Relaxed point defects in MgO (Fm-3m)

Each is one defect in a periodic cell, named by the atoms that it adds and removes. Nearby atoms may have rearranged, and its site needn't be the most stable one. Unless it was free, the lattice is the bulk crystal's, which may come from another functional.

Pd in place of one Mg atom (Mg38O39Pd, charge +2), loosely relaxed in r2SCAN:
78
Lattice="-6.3065 4.2043 6.3065 -6.3065 -6.3065 4.2043 6.3065 4.2043 6.3065" pbc="T T T"
O 0.001 0 2.034
O -2.094 -2.093 2.092
Mg -2.139 -0.001 2.137
Mg -4.165 -4.167 4.205
O -4.213 -2.1 4.206
Mg -2.101 -2.103 4.2
Mg -4.202 0.009 4.206
O -2.09 -0.002 4.202
O -4.209 2.116 4.214
Mg -2.099 2.1 4.208
O 0.004 2.084 4.207
Mg 2.107 2.106 4.206
Mg 0.001 0.003 4.267
Mg -6.304 -4.174 6.344
O -4.212 -4.213 6.297
O -6.306 -2.12 6.294
Mg -4.202 -2.105 6.306
O -2.091 -2.099 6.309
Mg -6.301 -0.06 6.311
O -4.21 0.005 6.305
Mg -2.098 0 6.311
O 0.006 -0.013 6.325
Mg -4.167 2.072 6.306
O -2.103 2.113 6.312
Mg 0.001 2.102 6.315
O 2.105 2.113 6.309
O -6.305 2.171 6.306
Mg -2.041 4.204 6.307
O -0.002 4.204 6.308
Mg 2.039 4.205 6.308
O -8.411 -2.108 8.42
Mg -6.306 -2.108 8.409
O -4.203 -2.101 8.421
Mg -2.139 -2.099 8.374
Mg -8.405 -0.004 8.408
O -6.303 -0.002 8.389
Mg -4.202 0.002 8.408
O -2.09 -0.005 8.419
Mg 0.004 0.039 8.379
Mg -6.306 2.064 8.437
O -4.213 2.115 8.396
Mg -2.102 2.109 8.411
O -0.001 2.105 8.429
Mg 2.101 2.106 8.408
Mg -4.165 4.207 8.444
O -2.103 4.213 8.397
Mg 0.001 4.212 8.411
O 2.105 4.21 8.399
O -10.578 -2.098 10.512
O -2.039 -2.099 10.512
Pd -0.004 -2.098 10.502
O 0.002 -0.061 10.512
O -8.408 -0.012 10.507
Mg -6.305 0.001 10.503
O -4.201 -0.01 10.507
Mg -2.137 0.036 10.512
O -6.303 2.116 10.491
Mg -4.198 2.105 10.504
O -2.087 2.103 10.514
Mg 0.002 2.17 10.507
O -4.216 4.208 10.511
Mg -2.103 4.212 10.512
O 0.002 4.228 10.526
O -2.089 6.32 10.52
Mg 0.004 6.282 10.474
Mg -6.307 2.099 12.549
Mg -8.407 0.004 12.61
O -6.305 0.019 12.611
Mg -4.203 0.002 12.611
O -2.091 -0.011 12.606
O -4.216 2.103 12.614
Mg -2.105 2.097 12.612
Mg -4.196 4.203 12.62
O -2.085 4.207 12.611
Mg -2.138 6.274 12.612
Mg -4.168 2.105 14.681
O -4.209 4.197 14.728
O -6.307 2.106 14.779

Pd in place of one Mg atom (Mg38O39Pd, charge -1, atomic moments summing to 1 μB), loosely relaxed in r2SCAN:
78
Lattice="-6.3065 4.2043 6.3065 -6.3065 -6.3065 4.2043 6.3065 4.2043 6.3065" pbc="T T T"
O -2.105 -2.098 2.09
Mg -2.109 -0.002 2.065
O 0.001 -0.004 2.26
Mg -4.193 -4.242 4.199
O -4.193 -2.098 4.197
Mg -2.104 -2.095 4.192
Mg -4.203 0.007 4.21
O -2.115 0.001 4.21
Mg 0.001 0.001 4.238
O -4.201 2.111 4.205
Mg -2.094 2.096 4.202
O 0.001 2.106 4.21
Mg 2.096 2.096 4.203
Mg -6.305 -4.23 6.289
O -4.201 -4.216 6.297
O -6.305 -2.108 6.297
Mg -4.203 -2.113 6.293
O -2.115 -2.106 6.292
Mg -6.305 -0.036 6.304
O -4.193 -0.008 6.305
Mg -2.105 -0.011 6.31
O 0.001 -0.005 6.301
O -6.305 1.956 6.302
Mg -4.192 2.136 6.303
O -2.067 2.072 6.308
Mg 0.001 2.078 6.311
O 2.068 2.072 6.308
O 0.001 4.202 6.302
Mg 2.011 4.203 6.303
O -8.373 -2.109 8.375
Mg -6.306 -2.113 8.38
O -4.238 -2.11 8.375
Mg -2.109 -2.104 8.437
Mg -8.4 -0.004 8.4
O -6.305 -0.009 8.407
Mg -4.211 -0.004 8.4
O -2.104 -0.008 8.412
Mg 0.001 -0.019 8.419
Mg -6.305 2.118 8.389
O -4.2 2.106 8.396
Mg -2.093 2.103 8.409
O 0.001 2.108 8.401
Mg 2.095 2.103 8.408
Mg -4.195 4.203 8.372
O -2.066 4.208 8.434
Mg 0.001 4.212 8.428
O 2.068 4.208 8.434
O -10.229 -2.104 10.507
Mg -8.317 -2.104 10.507
O -2.383 -2.104 10.507
O -8.373 0.027 10.5
Mg -6.306 0.021 10.498
O -4.238 0.026 10.5
Mg -2.112 -0.038 10.505
O 0.001 0.143 10.507
O -6.305 2.103 10.507
Mg -4.2 2.109 10.499
O -2.111 2.106 10.503
Mg 0.001 2.135 10.504
O -4.189 4.205 10.516
Mg -2.102 4.211 10.516
O 0.001 4.207 10.512
O -2.104 6.315 10.511
Mg 0.001 6.328 10.519
Mg -8.4 0.002 12.606
O -6.305 -0.007 12.599
Mg -4.21 0.002 12.606
O -2.104 -0.012 12.603
Mg -6.305 2.097 12.57
O -4.189 2.098 12.598
Mg -2.102 2.092 12.599
Mg -4.2 4.194 12.616
O -2.111 4.196 12.611
Mg -2.112 6.34 12.609
O -6.305 2.102 14.548
Mg -4.195 2.1 14.743
O -4.2 4.197 14.719
Pd -6.305 2.1 16.813

Pd in place of one Mg atom (Mg79O80Pd, atomic moments summing to 1.9 μB), relaxed in r2SCAN:
160
Lattice="-4.2043 8.4086 8.4086 -8.4086 8.4086 -4.2043 -4.2043 -8.4086 8.4086" pbc="T T T"
O -4.204 4.204 -2.102
Mg -8.41 6.297 -2.094
O -6.312 6.31 -2.106
O -8.409 8.409 -1.992
Pd 0 0 0
O -4.214 2.109 -0.001
Mg -2.111 2.112 -0.001
Mg -8.41 4.202 0.004
O -6.309 4.207 -0.001
Mg -4.208 4.207 -0.002
Mg -10.51 6.307 0.001
O -8.41 6.3 0.01
Mg -6.309 6.308 0.001
Mg -8.41 8.409 0.037
Mg -10.51 10.51 0.002
Mg -6.306 0 2.102
O -4.214 0 2.107
Mg -2.111 0 2.11
O -10.515 2.099 2.108
Mg -8.407 2.101 2.105
O -6.306 2.103 2.102
Mg -4.206 2.101 2.099
O -2.098 2.099 2.097
Mg -10.512 4.207 2.104
O -8.409 4.202 2.105
Mg -6.306 4.204 2.102
O -4.203 4.202 2.099
O -10.511 6.309 2.104
Mg -8.409 6.302 2.106
O -6.306 6.306 2.102
Mg -10.515 8.409 2.105
O -8.411 8.409 2.109
Mg -6.306 8.409 2.102
O -10.511 10.509 2.104
Mg -8.409 10.516 2.106
Mg -10.512 12.61 2.104
O -2.102 -4.204 4.204
Mg -6.303 -2.107 4.204
O -4.203 -2.101 4.201
O -10.401 0 4.205
Mg -8.372 0 4.206
O -6.3 0 4.207
Mg -4.204 0 4.205
O -2.108 0 4.214
Mg -10.502 2.112 4.205
O -8.398 2.109 4.206
Mg -6.303 2.107 4.205
O -4.203 2.101 4.201
O -10.503 4.215 4.205
Mg -8.405 4.207 4.206
O -6.304 4.207 4.205
Mg -4.202 4.202 4.2
O -2.102 4.204 4.204
Mg -10.507 6.31 4.205
O -8.406 6.307 4.206
Mg -6.303 6.307 4.202
O -4.203 6.3 4.194
O -10.511 8.409 4.203
Mg -8.409 8.409 4.204
O -6.312 8.408 4.195
Mg -10.507 10.507 4.205
O -8.406 10.51 4.206
O -10.503 12.602 4.205
Mg -6.305 -4.201 6.307
O -4.203 -4.194 6.299
Mg -8.407 -2.102 6.306
O -6.304 -2.1 6.306
Mg -4.203 -2.099 6.302
Mg -10.503 0 6.315
O -8.399 0 6.313
Mg -6.304 0 6.311
O -4.206 -0.001 6.307
Mg -12.614 2.112 6.315
O -10.516 2.099 6.303
Mg -8.407 2.102 6.306
O -6.304 2.1 6.307
Mg -4.203 2.098 6.302
O -12.614 4.216 6.314
Mg -10.513 4.207 6.305
O -8.408 4.204 6.306
Mg -6.304 4.201 6.308
O -4.203 4.193 6.299
Mg -12.614 6.311 6.311
O -10.513 6.309 6.306
Mg -8.41 6.307 6.307
O -6.301 6.31 6.31
Mg -4.203 6.297 6.298
O -12.611 8.409 6.306
Mg -10.514 8.409 6.302
O -8.418 8.409 6.3
Mg -6.314 8.408 6.298
Mg -12.614 10.508 6.311
O -10.513 10.509 6.306
Mg -8.41 10.51 6.307
O -12.614 12.602 6.314
Mg -10.513 12.61 6.305
O -4.204 -6.197 8.408
O -6.314 -4.193 8.408
Mg -4.204 -4.167 8.409
O -8.412 -2.101 8.407
Mg -6.311 -2.099 8.408
O -4.204 -2.095 8.409
O -10.506 0 8.418
Mg -8.408 0 8.409
O -6.306 0 8.41
Mg -4.204 0 8.409
O -12.614 2.109 8.419
Mg -10.514 2.101 8.411
O -8.412 2.101 8.408
Mg -6.311 2.099 8.408
O -4.204 2.095 8.409
Mg -12.615 4.207 8.413
O -10.513 4.202 8.408
Mg -8.413 4.202 8.407
O -6.314 4.193 8.408
Mg -4.204 4.167 8.409
O -4.204 6.196 8.409
O -12.614 6.307 8.412
Mg -10.515 6.302 8.408
O -8.419 6.299 8.407
Mg -6.315 6.297 8.408
O -14.709 8.409 8.399
Mg -12.613 8.409 8.408
O -10.518 8.409 8.406
Mg -8.446 8.409 8.407
O -6.417 8.409 8.408
O -12.614 10.51 8.412
Mg -10.515 10.516 8.409
Mg -6.305 -4.201 10.509
Mg -8.408 -2.107 10.507
O -6.306 -2.1 10.509
O -8.406 0 10.504
Mg -6.302 0 10.508
O -10.511 2.103 10.511
Mg -8.408 2.107 10.507
O -6.306 2.1 10.509
O -12.614 4.207 10.513
Mg -10.511 4.204 10.511
O -8.408 4.207 10.508
Mg -6.306 4.201 10.509
O -14.719 6.31 10.516
Mg -12.611 6.307 10.514
O -10.511 6.306 10.511
Mg -8.411 6.307 10.508
O -6.303 6.31 10.505
Mg -14.706 8.408 10.502
O -12.603 8.409 10.506
Mg -6.307 -2.102 12.611
Mg -8.407 0 12.576
Mg -10.508 2.101 12.611
O -8.407 2.109 12.603
Mg -6.307 2.101 12.611
Mg -12.609 4.202 12.615
O -10.508 4.202 12.614
Mg -8.407 4.207 12.609
Mg -14.707 6.297 12.614
O -12.603 6.299 12.614
O -8.408 0 14.605
O -10.506 2.099 14.719
Mg -8.408 2.111 14.707

Pd in place of one Mg atom (Mg79O80Pd, charge -2), relaxed in r2SCAN:
160
Lattice="-4.2043 8.4086 8.4086 -8.4086 8.4086 -4.2043 -4.2043 -8.4086 8.4086" pbc="T T T"
O -4.206 4.208 -2.101
Mg -8.414 6.349 -2.144
O -6.309 6.306 -2.1
O -8.438 8.36 -1.799
O -4.233 2.126 -0.003
Mg -2.062 2.058 -0.004
Mg -8.417 4.211 0.005
O -6.311 4.212 0.002
Mg -4.206 4.207 -0.005
Mg -10.502 6.32 -0.004
Mg -6.326 6.319 -0.005
Mg -10.505 10.506 -0.004
O -8.414 6.275 0.051
Mg -8.418 8.406 0.095
Mg -2.058 -0.001 2.048
Mg -6.303 0.004 2.099
O -4.232 0.005 2.117
O -10.512 2.106 2.104
Mg -8.417 2.095 2.118
O -6.306 2.11 2.103
Mg -4.198 2.099 2.089
O -2.105 2.107 2.103
Mg -10.525 4.204 2.115
O -8.41 4.198 2.111
Mg -6.308 4.209 2.104
O -4.207 4.203 2.099
O -10.514 6.317 2.112
Mg -8.411 6.294 2.118
O -6.309 6.306 2.106
Mg -10.524 8.414 2.112
O -8.418 8.414 2.127
Mg -6.307 8.412 2.107
O -10.513 10.513 2.111
Mg -8.41 10.529 2.114
Mg -10.521 12.622 2.111
O -2.104 -4.202 4.207
Mg -6.295 -2.114 4.205
O -4.204 -2.094 4.196
O -10.217 -0.046 4.18
Mg -8.321 -0.003 4.206
O -6.287 0.005 4.211
Mg -4.198 0.005 4.194
O -2.137 0.006 4.248
Mg -10.554 2.063 4.204
O -8.379 2.126 4.21
Mg -6.299 2.12 4.204
O -4.206 2.107 4.199
O -10.489 4.246 4.209
Mg -8.412 4.203 4.211
O -6.306 4.211 4.205
Mg -4.201 4.211 4.205
O -2.104 4.207 4.204
Mg -10.498 6.319 4.209
O -8.404 6.311 4.209
Mg -6.295 6.317 4.213
O -4.203 6.284 4.17
O -10.518 8.417 4.202
Mg -8.4 8.413 4.215
O -6.327 8.413 4.176
Mg -10.502 10.516 4.209
O -8.405 10.517 4.207
O -10.494 12.592 4.207
Pd -12.513 0.233 4.336
Mg -6.296 -4.204 6.32
O -4.205 -4.149 6.276
Mg -8.416 -2.09 6.297
O -6.303 -2.089 6.309
Mg -4.204 -2.086 6.291
Mg -10.563 0 6.259
O -8.38 0.006 6.334
Mg -6.304 0.006 6.318
O -4.214 0.009 6.314
Mg -12.618 2.066 6.267
O -10.512 2.109 6.31
Mg -8.417 2.099 6.3
O -6.304 2.103 6.308
Mg -4.204 2.106 6.297
O -12.617 4.246 6.332
Mg -10.524 4.204 6.299
O -8.412 4.207 6.307
Mg -6.301 4.213 6.316
O -4.206 4.179 6.286
Mg -12.618 6.32 6.325
O -10.519 6.316 6.307
Mg -8.405 6.317 6.318
O -6.313 6.301 6.302
O -12.61 8.418 6.306
Mg -10.516 8.414 6.3
O -8.443 8.413 6.279
Mg -12.618 10.516 6.32
O -10.518 10.513 6.307
Mg -8.403 10.509 6.316
O -12.616 12.591 6.327
Mg -10.52 12.623 6.301
Mg -4.207 6.354 6.353
Mg -6.259 8.406 6.354
O -4.237 -5.975 8.372
O -6.341 -4.15 8.41
Mg -4.211 -4.091 8.405
O -8.422 -2.093 8.41
Mg -6.327 -2.086 8.408
O -4.207 -2.064 8.412
O -10.496 0.006 8.445
Mg -8.424 0.005 8.405
O -6.307 0.009 8.418
Mg -4.208 0.011 8.412
O -12.619 2.126 8.442
Mg -10.527 2.097 8.405
O -8.418 2.106 8.411
Mg -6.32 2.106 8.409
O -4.207 2.093 8.411
Mg -12.621 4.205 8.41
O -10.518 4.202 8.411
Mg -8.412 4.21 8.405
O -6.331 4.179 8.41
Mg -4.208 4.157 8.408
O -4.216 6.097 8.399
O -12.616 6.311 8.418
Mg -10.522 6.297 8.41
O -8.448 6.281 8.407
Mg -6.265 6.353 8.405
O -14.693 8.414 8.385
Mg -12.62 8.413 8.422
O -10.524 8.413 8.401
Mg -8.475 8.408 8.401
O -6.556 8.382 8.389
O -12.615 10.516 8.416
Mg -10.519 10.527 8.41
Mg -6.3 -4.204 10.5
Mg -8.413 -2.11 10.504
O -6.309 -2.09 10.509
O -8.404 0.005 10.501
Mg -6.302 0.006 10.512
O -10.513 2.11 10.514
Mg -8.412 2.118 10.507
O -6.309 2.103 10.509
O -12.614 4.213 10.515
Mg -10.512 4.208 10.513
O -8.411 4.211 10.51
Mg -6.302 4.213 10.505
O -14.716 6.302 10.507
Mg -12.621 6.319 10.528
O -10.51 6.306 10.511
Mg -8.402 6.318 10.498
O -6.313 6.303 10.511
O -12.572 8.413 10.487
Mg -14.764 8.407 10.562
Mg -6.318 -2.092 12.621
Mg -8.408 -0.001 12.553
Mg -10.499 2.098 12.623
O -8.406 2.124 12.589
Mg -6.316 2.1 12.623
Mg -12.612 4.212 12.62
O -10.506 4.2 12.614
Mg -8.405 4.206 12.616
O -12.567 6.277 12.618
Mg -14.76 6.35 12.612
O -8.421 -0.024 14.477
O -10.516 2.105 14.712
Mg -8.412 2.058 14.758

Pd in place of one Mg atom (Mg79O80Pd, charge +1, atomic moments summing to 1 μB), relaxed in r2SCAN:
160
Lattice="-4.2043 8.4086 8.4086 -8.4086 8.4086 -4.2043 -4.2043 -8.4086 8.4086" pbc="T T T"
O -4.204 4.204 -2.102
Mg -8.41 6.285 -2.081
O -6.312 6.317 -2.112
O -8.41 8.409 -2.136
Pd 0 0 0
O -4.223 2.109 -0.001
Mg -2.147 2.106 0
Mg -8.41 4.204 0.003
O -6.313 4.212 -0.003
Mg -4.212 4.208 -0.001
O -8.41 6.319 -0.006
Mg -6.304 6.308 0
O -10.502 8.409 -0.008
Mg -8.41 8.409 0.041
Mg -6.306 0 2.102
O -4.22 0 2.106
Mg -2.147 0 2.105
O -10.515 2.093 2.112
Mg -8.397 2.106 2.101
O -6.306 2.107 2.102
Mg -4.216 2.106 2.103
O -2.098 2.093 2.092
Mg -10.507 4.206 2.103
O -8.41 4.207 2.102
Mg -6.306 4.209 2.102
O -4.203 4.207 2.102
O -10.51 6.306 2.102
Mg -8.409 6.305 2.107
O -6.306 6.311 2.102
Mg -10.515 8.409 2.108
O -8.408 8.409 2.11
Mg -6.306 8.409 2.102
O -10.51 10.511 2.102
Mg -8.409 10.512 2.107
Mg -10.507 12.611 2.103
O -2.102 -4.204 4.204
Mg -6.298 -2.109 4.206
O -4.2 -2.105 4.204
Mg -2.106 -2.102 4.206
O -10.39 0 4.204
Mg -8.349 0 4.206
O -6.294 0 4.207
Mg -4.208 0 4.207
Mg -10.466 2.106 4.205
O -8.39 2.109 4.205
Mg -6.298 2.109 4.206
O -4.2 2.105 4.204
Mg -2.106 2.103 4.206
O -10.519 4.195 4.205
Mg -8.401 4.208 4.205
O -6.299 4.213 4.208
Mg -4.203 4.204 4.201
O -2.102 4.204 4.204
Mg -10.51 6.31 4.204
O -8.408 6.306 4.208
Mg -6.309 6.308 4.204
O -4.202 6.319 4.211
O -10.514 8.409 4.204
Mg -8.417 8.409 4.204
O -6.297 8.409 4.215
Mg -10.51 10.508 4.204
O -8.408 10.511 4.208
O -10.519 12.622 4.205
Mg -6.308 -4.204 6.307
O -4.202 -4.212 6.317
Mg -8.396 -2.104 6.307
O -6.299 -2.106 6.309
Mg -4.202 -2.099 6.305
Mg -10.466 0 6.308
O -8.39 0 6.312
Mg -6.296 0 6.312
O -4.2 0 6.305
Mg -12.614 2.124 6.328
O -10.516 2.092 6.296
Mg -8.396 2.104 6.307
O -6.299 2.106 6.309
Mg -4.202 2.099 6.305
O -12.616 4.196 6.296
Mg -10.509 4.204 6.306
O -8.409 4.204 6.306
Mg -6.308 4.205 6.307
O -4.202 4.213 6.317
Mg -12.615 6.31 6.308
O -10.518 6.303 6.304
Mg -8.421 6.304 6.306
O -6.301 6.317 6.317
Mg -4.203 6.285 6.285
O -12.617 8.409 6.308
Mg -10.521 8.409 6.301
O -8.427 8.409 6.301
Mg -6.351 8.409 6.305
Mg -12.615 10.508 6.308
O -10.518 10.515 6.304
Mg -8.421 10.513 6.306
O -12.615 12.621 6.296
Mg -10.509 12.613 6.306
O -4.204 -6.336 8.408
O -6.299 -4.214 8.408
Mg -4.204 -4.163 8.409
O -8.409 -2.103 8.405
Mg -6.307 -2.099 8.409
O -4.204 -2.098 8.409
O -10.52 0 8.398
Mg -8.401 0 8.408
O -6.303 0 8.409
Mg -4.204 0 8.409
O -12.615 2.09 8.402
Mg -10.508 2.101 8.409
O -8.409 2.103 8.405
Mg -6.307 2.099 8.409
O -4.204 2.098 8.409
Mg -12.615 4.205 8.412
O -10.518 4.196 8.405
Mg -8.416 4.201 8.408
O -6.299 4.214 8.408
Mg -4.204 4.163 8.409
Mg -14.711 6.306 8.407
O -12.617 6.304 8.409
Mg -10.52 6.299 8.407
O -8.427 6.3 8.408
Mg -6.351 6.303 8.408
O -4.204 6.337 8.409
Mg -12.609 8.409 8.406
O -10.523 8.409 8.406
Mg -8.468 8.409 8.407
O -6.427 8.409 8.409
Mg -14.711 10.511 8.407
O -12.617 10.514 8.409
Mg -10.52 10.518 8.407
Mg -6.311 -4.202 10.51
Mg -8.408 -2.104 10.506
O -6.307 -2.103 10.511
O -8.409 0 10.503
Mg -6.303 0 10.505
O -10.511 2.098 10.511
Mg -8.408 2.104 10.505
O -6.307 2.103 10.511
O -12.614 4.202 10.511
Mg -10.511 4.2 10.511
O -8.407 4.202 10.51
Mg -6.311 4.203 10.51
O -14.72 6.316 10.521
Mg -12.602 6.303 10.509
O -10.511 6.302 10.511
Mg -8.42 6.303 10.512
O -6.302 6.316 10.501
Mg -14.67 8.409 10.508
O -12.597 8.409 10.507
Mg -8.407 0 12.572
O -6.315 0 12.621
Mg -10.513 2.101 12.613
O -8.407 2.09 12.619
Mg -12.605 4.201 12.614
O -10.504 4.196 12.616
Mg -8.407 4.205 12.61
Mg -14.67 6.303 12.613
O -12.595 6.3 12.613
O -8.408 0 14.748
O -10.505 2.092 14.725
Mg -8.408 2.124 14.694
